Relaxed structures: C2/c YNbO4(010) on Fd-3m Si(110)

3 cells of YNbO4(010) on 4 of Si(110), with [102] along [1-10]; the film is strained by +4.3% and −0.3% in the plane and −0.9% along its normal. The learned potential PET-MAD placed the film on the substrate, for up to three pairs of terminations. DFT then relaxed up to 6 Å on each side of the interface, with the rest of the substrate held and the rest of the film rigid, and the same atoms of each slab alone.

The interface (8 H, 24 Nb, 96 O, 96 Si and 24 Y atoms), relaxed in r2SCAN+rVV10:
248
Lattice="-7.6806 0 0 -3.8403 -10.862 0 0 0 60.48" pbc="T T F"
H -7.673 -8.639 7.901
H -3.832 -8.639 7.901
H -9.589 -6.282 7.901
H -5.749 -6.282 7.901
H -7.673 -3.208 7.901
H -3.832 -3.208 7.901
H -5.749 -0.851 7.901
H -1.909 -0.851 7.901
Si -9.593 -10.842 9.117
Si -5.753 -10.842 9.117
Si -7.672 -9.507 9.118
Si -3.832 -9.507 9.118
Si -5.753 -5.411 9.117
Si -1.913 -5.411 9.117
Si -7.672 -4.076 9.118
Si -3.832 -4.076 9.118
Si -7.675 -8.139 11.017
Si -3.834 -8.139 11.017
Si -9.594 -6.785 11.016
Si -5.754 -6.785 11.016
Si -7.675 -2.708 11.017
Si -3.835 -2.708 11.017
Si -5.754 -1.354 11.016
Si -1.913 -1.354 11.016
Si -9.598 -10.858 12.931
Si -5.758 -10.858 12.931
Si -7.677 -9.503 12.93
Si -3.836 -9.503 12.93
Si -9.598 -5.427 12.931
Si -5.758 -5.427 12.931
Si -7.677 -4.072 12.93
Si -3.836 -4.072 12.93
Si -7.681 -8.146 14.844
Si -3.84 -8.146 14.844
Si -9.601 -6.789 14.844
Si -5.76 -6.789 14.844
Si -7.681 -2.716 14.844
Si -3.84 -2.716 14.844
Si -5.76 -1.358 14.844
Si -1.92 -1.358 14.844
Si -7.681 -9.504 16.764
Si -3.84 -9.504 16.764
Si -5.76 -5.431 16.764
Si -1.92 -5.431 16.764
Si -7.681 -4.073 16.764
Si -3.84 -4.073 16.764
Si -5.76 0 16.764
Si -1.92 0 16.764
Si -7.681 -8.146 18.684
Si -3.84 -8.146 18.684
Si -9.601 -6.789 18.684
Si -5.76 -6.789 18.684
Si -7.681 -2.716 18.684
Si -3.84 -2.716 18.684
Si -5.76 -1.358 18.684
Si -1.92 -1.358 18.684
Si -7.681 -9.504 20.605
Si -3.84 -9.504 20.605
Si -5.76 -5.431 20.605
Si -1.92 -5.431 20.605
Si -7.681 -4.073 20.605
Si -3.84 -4.073 20.605
Si -5.76 0 20.605
Si -1.92 0 20.605
Si -7.681 -8.146 22.525
Si -3.84 -8.146 22.525
Si -9.601 -6.789 22.525
Si -5.76 -6.789 22.525
Si -7.681 -2.716 22.525
Si -3.84 -2.716 22.525
Si -5.76 -1.358 22.525
Si -1.92 -1.358 22.525
Si -7.681 -9.504 24.445
Si -3.84 -9.504 24.445
Si -5.76 -5.431 24.445
Si -1.92 -5.431 24.445
Si -7.681 -4.073 24.445
Si -3.84 -4.073 24.445
Si -5.76 0 24.445
Si -1.92 0 24.445
Si -7.658 -8.135 26.361
Si -3.816 -8.136 26.379
Si -9.574 -6.777 26.358
Si -5.74 -6.79 26.367
Si -7.704 -2.717 26.369
Si -3.871 -2.731 26.36
Si -5.786 -1.373 26.359
Si -1.948 -1.371 26.378
Si -1.912 -5.4 28.248
Si -3.853 -4.113 28.247
Si -5.747 -10.853 28.3
Si -9.602 -10.834 28.254
Si -7.685 -9.539 28.254
Si -3.858 -9.519 28.3
Si -5.799 -5.442 28.286
Si -7.649 -4.068 28.286
Si -8.012 -8.125 30.066
Si -4.081 -8.004 30.057
Si -9.842 -6.692 30.14
Si -3.605 -2.82 30.139
Si -1.687 -1.507 30.057
Si -5.435 -1.387 30.065
Si -6.052 -6.795 30.184
Si -7.395 -2.715 30.184
O -8.236 -8.871 31.641
O -5.212 -0.644 31.642
O -4.283 -8.463 31.705
O -1.485 -1.051 31.704
O -4.608 -5 32.039
O -8.836 -4.515 32.043
Nb -4.855 -6.618 32.694
Nb -8.592 -2.896 32.694
Y -8.713 -6.55 32.813
Y -4.735 -2.967 32.812
Y -4.804 -10.188 32.888
Nb -8.644 -10.189 32.962
O -6.904 -10.389 33.701
O -10.385 -9.99 33.7
O -3.118 -6.785 33.676
O -6.52 -6.469 33.654
O -6.928 -3.047 33.654
O -2.65 -2.732 33.674
O -8.45 -8.344 34.353
O -4.998 -1.175 34.353
O -0.714 -0.947 34.447
O -5.055 -8.573 34.45
O -8.862 -5.099 34.585
O -4.587 -4.422 34.583
Nb -6.745 -8.385 35.292
Nb -2.885 -4.762 35.34
Nb -6.705 -1.137 35.291
Y -10.593 -8.335 35.437
Y -6.724 -4.76 35.416
Y -2.856 -1.187 35.437
O -10.247 -10.514 36.359
O -7.042 -9.87 36.36
O -6.436 -6.897 36.351
O -3.241 -6.263 36.395
O -2.528 -3.259 36.395
O -7.012 -2.625 36.351
O -4.471 -8.705 37.181
O -8.976 -8.058 37.179
O -8.311 -5.085 37.181
O -5.136 -4.438 37.179
O -4.471 -1.464 37.181
O -1.296 -0.817 37.179
Y -8.646 -10.191 38.106
Y -4.805 -6.57 38.106
Y -8.646 -2.95 38.106
Nb -4.806 -10.192 38.253
Nb -8.646 -6.571 38.253
Nb -4.806 -2.95 38.253
O -10.805 -10.407 39.128
O -6.487 -9.975 39.126
O -6.965 -6.787 39.128
O -2.647 -6.354 39.126
O -3.124 -3.166 39.128
O -6.487 -2.734 39.126
O -8.883 -8.598 39.833
O -4.567 -8.162 39.834
O -5.042 -4.978 39.833
O -8.408 -4.542 39.834
O -1.202 -1.357 39.833
O -4.567 -0.921 39.834
Nb -10.565 -8.384 40.707
Nb -6.725 -4.763 40.707
Nb -2.885 -1.142 40.707
Y -6.724 -8.382 40.854
Y -2.884 -4.761 40.854
Y -6.724 -1.141 40.854
O -6.392 -10.516 41.779
O -10.896 -9.87 41.782
O -2.552 -6.896 41.779
O -7.055 -6.249 41.782
O -6.392 -3.275 41.779
O -3.215 -2.628 41.782
O -8.311 -8.705 42.594
O -5.136 -8.058 42.592
O -4.471 -5.085 42.594
O -8.976 -4.438 42.592
O -0.63 -1.464 42.594
O -5.136 -0.817 42.592
Y -4.805 -10.191 43.519
Y -8.646 -6.57 43.519
Y -4.805 -2.95 43.519
Nb -8.646 -10.192 43.666
Nb -4.806 -6.571 43.666
Nb -8.646 -2.95 43.666
O -6.965 -10.407 44.541
O -10.328 -9.975 44.539
O -3.124 -6.787 44.541
O -6.487 -6.354 44.539
O -6.965 -3.166 44.541
O -2.647 -2.734 44.539
O -5.042 -8.598 45.246
O -8.408 -8.162 45.246
O -8.883 -4.978 45.246
O -4.567 -4.542 45.246
O -5.042 -1.357 45.246
O -0.727 -0.921 45.246
Nb -6.725 -8.384 46.119
Nb -2.885 -4.763 46.119
Nb -6.725 -1.142 46.119
Y -10.564 -8.382 46.267
Y -6.724 -4.761 46.267
Y -2.884 -1.141 46.267
O -10.233 -10.516 47.192
O -7.055 -9.87 47.195
O -6.392 -6.896 47.192
O -3.215 -6.249 47.195
O -2.552 -3.275 47.192
O -7.055 -2.628 47.195
O -4.473 -8.699 48.03
O -8.98 -8.067 48.029
O -8.314 -5.079 48.03
O -5.139 -4.447 48.029
O -4.473 -1.458 48.03
O -1.299 -0.826 48.029
Y -8.649 -10.193 48.949
Y -4.809 -6.572 48.949
Y -8.649 -2.951 48.949
Nb -4.81 -10.192 49.091
Nb -8.65 -6.571 49.091
Nb -4.81 -2.95 49.091
O -10.773 -10.381 49.914
O -6.529 -10.009 49.913
O -6.933 -6.76 49.914
O -2.688 -6.389 49.913
O -3.093 -3.139 49.914
O -6.529 -2.768 49.913
O -8.81 -8.526 50.734
O -4.651 -8.247 50.729
O -4.97 -4.905 50.734
O -8.491 -4.626 50.729
O -1.13 -1.284 50.734
O -4.651 -1.006 50.729
Nb -10.572 -8.386 51.562
Y -6.731 -8.386 51.585
Nb -6.731 -4.766 51.562
Y -2.891 -4.765 51.585
Y -6.731 -1.144 51.585
Nb -2.891 -1.145 51.562
O -6.672 -10.486 52.573
O -10.63 -9.909 52.572
O -2.832 -6.865 52.573
O -6.79 -6.288 52.572
O -6.672 -3.245 52.573
O -2.95 -2.667 52.572

The strained slab of C2/c YNbO4(010) alone (24 Nb, 96 O and 24 Y atoms), relaxed in r2SCAN+rVV10:
144
Lattice="-7.6806 0 0 -3.8403 -10.862 0 0 0 34.56" pbc="T T F"
O -8.592 -8.685 6.91
O -4.866 -8.093 6.91
O -4.752 -5.065 6.91
O -8.706 -4.473 6.91
O -0.912 -1.444 6.91
O -4.866 -0.852 6.91
Nb -8.648 -10.199 7.924
Y -4.808 -10.199 7.879
Y -8.648 -6.579 7.879
Nb -4.808 -6.579 7.924
Nb -8.648 -2.958 7.924
Y -4.808 -2.958 7.879
O -6.88 -10.33 8.745
O -10.417 -10.07 8.747
O -3.04 -6.709 8.745
O -6.576 -6.449 8.747
O -6.88 -3.088 8.745
O -2.736 -2.828 8.747
O -5.006 -8.568 9.559
O -8.45 -8.21 9.558
O -8.846 -4.947 9.559
O -4.609 -4.59 9.558
O -5.006 -1.326 9.559
O -0.769 -0.969 9.558
Nb -6.727 -8.386 10.38
Nb -2.887 -4.766 10.38
Nb -6.727 -1.145 10.38
Y -10.567 -8.387 10.523
Y -6.727 -4.766 10.523
Y -2.886 -1.146 10.523
O -10.244 -10.516 11.447
O -7.047 -9.879 11.446
O -6.404 -6.895 11.447
O -3.207 -6.258 11.446
O -2.563 -3.275 11.447
O -7.047 -2.637 11.446
O -4.471 -8.71 12.275
O -8.976 -8.063 12.272
O -8.311 -5.089 12.275
O -5.136 -4.443 12.272
O -4.471 -1.469 12.275
O -1.296 -0.822 12.272
Y -8.646 -10.196 13.199
Y -4.805 -6.575 13.199
Y -8.646 -2.955 13.199
Nb -4.806 -10.197 13.346
Nb -8.646 -6.576 13.346
Nb -4.806 -2.955 13.346
O -10.805 -10.412 14.221
O -6.487 -9.98 14.219
O -6.965 -6.792 14.221
O -2.647 -6.359 14.219
O -3.124 -3.171 14.221
O -6.487 -2.739 14.219
O -8.883 -8.603 14.926
O -4.567 -8.168 14.927
O -5.042 -4.983 14.926
O -8.408 -4.547 14.927
O -1.202 -1.362 14.926
O -4.567 -0.926 14.927
Nb -10.565 -8.389 15.8
Nb -6.725 -4.768 15.8
Nb -2.885 -1.147 15.8
Y -6.724 -8.387 15.947
Y -2.884 -4.766 15.947
Y -6.724 -1.146 15.947
O -6.392 -10.521 16.873
O -10.896 -9.874 16.876
O -2.552 -6.901 16.873
O -7.055 -6.254 16.876
O -6.392 -3.28 16.873
O -3.215 -2.633 16.876
O -8.311 -8.71 17.687
O -5.136 -8.063 17.685
O -4.471 -5.089 17.687
O -8.976 -4.443 17.685
O -0.63 -1.469 17.687
O -5.136 -0.822 17.685
Y -4.805 -10.196 18.612
Y -8.646 -6.575 18.612
Y -4.805 -2.955 18.612
Nb -8.646 -10.197 18.759
Nb -4.806 -6.576 18.759
Nb -8.646 -2.955 18.759
O -6.965 -10.412 19.634
O -10.328 -9.98 19.632
O -3.124 -6.792 19.634
O -6.487 -6.359 19.632
O -6.965 -3.171 19.634
O -2.647 -2.739 19.632
O -5.042 -8.603 20.339
O -8.408 -8.168 20.34
O -8.883 -4.983 20.339
O -4.567 -4.547 20.34
O -5.042 -1.362 20.339
O -0.727 -0.926 20.34
Nb -6.725 -8.389 21.213
Nb -2.885 -4.768 21.213
Nb -6.725 -1.147 21.213
Y -10.564 -8.387 21.36
Y -6.724 -4.766 21.36
Y -2.884 -1.146 21.36
O -10.233 -10.521 22.285
O -7.055 -9.874 22.288
O -6.392 -6.901 22.285
O -3.215 -6.254 22.288
O -2.552 -3.28 22.285
O -7.055 -2.633 22.288
O -4.473 -8.704 23.123
O -8.98 -8.072 23.122
O -8.314 -5.084 23.123
O -5.139 -4.452 23.122
O -4.473 -1.463 23.123
O -1.299 -0.831 23.122
Y -8.649 -10.197 24.042
Y -4.809 -6.577 24.042
Y -8.649 -2.956 24.042
Nb -4.81 -10.197 24.184
Nb -8.65 -6.576 24.184
Nb -4.81 -2.955 24.184
O -10.773 -10.386 25.007
O -6.529 -10.014 25.007
O -6.933 -6.765 25.007
O -2.688 -6.394 25.007
O -3.093 -3.144 25.007
O -6.529 -2.773 25.007
O -8.81 -8.531 25.828
O -4.651 -8.252 25.822
O -4.97 -4.91 25.828
O -8.491 -4.631 25.822
O -1.13 -1.289 25.828
O -4.651 -1.011 25.822
Nb -10.571 -8.391 26.655
Y -6.731 -8.391 26.679
Nb -6.731 -4.771 26.655
Y -2.891 -4.77 26.679
Y -6.731 -1.149 26.679
Nb -2.891 -1.15 26.655
O -6.672 -10.491 27.666
O -10.63 -9.914 27.665
O -2.832 -6.87 27.666
O -6.79 -6.293 27.665
O -6.672 -3.25 27.666
O -2.95 -2.672 27.665
